Relaxed structures from a DFT study of gaseous InH2(NMe2); name: (dimethylamido)dihydridoindium

They can include metastable forms and fragments. An ion may have rearranged or come apart. Learned potentials proposed many of the starting structures.

The neutral form of InH2(NMe2) (2 C, 8 H, 1 In and 1 N atoms, singlet), relaxed in ωB97X-D3(BJ):
12
pbc="F F F"
In -1.457 0.22 1.4
H -0.892 0.551 2.979
H -3.052 0.04 0.811
C -0.281 -0.275 -1.377
N -0.018 0.003 0.017
C 1.395 0.108 0.307
H -1.355 -0.347 -1.563
H 0.18 -1.223 -1.696
H 0.121 0.515 -2.031
H 1.929 -0.823 0.062
H 1.56 0.318 1.366
H 1.87 0.914 -0.273

The cation of InH2(NMe2) (2 C, 8 H, 1 In and 1 N atoms, charge +1, doublet), relaxed in ωB97X-D3(BJ):
12
pbc="F F F"
In -1.602 0.245 1.548
H -0.734 0.564 2.946
H -3.013 0.011 0.675
C -0.299 -0.269 -1.382
N 0.002 -0.001 -0.001
C 1.4 0.101 0.318
H -1.371 -0.387 -1.535
H 0.228 -1.173 -1.71
H 0.072 0.557 -2.003
H 1.89 -0.861 0.112
H 1.546 0.367 1.363
H 1.88 0.845 -0.33

The anion of InH2(NMe2) (2 C, 8 H, 1 In and 1 N atoms, charge -1, doublet), relaxed in ωB97X-D3(BJ):
12
pbc="F F F"
In -1.769 -0.374 1.03
H -1.784 0.64 2.5
H -3.134 -0.092 -0.088
C 0.154 -0.288 -1.373
N -0.031 0.235 -0.049
C 1.216 0.28 0.66
H -0.803 -0.328 -1.905
H 0.585 -1.313 -1.392
H 0.841 0.344 -1.971
H 1.709 -0.712 0.76
H 1.065 0.671 1.672
H 1.951 0.938 0.155
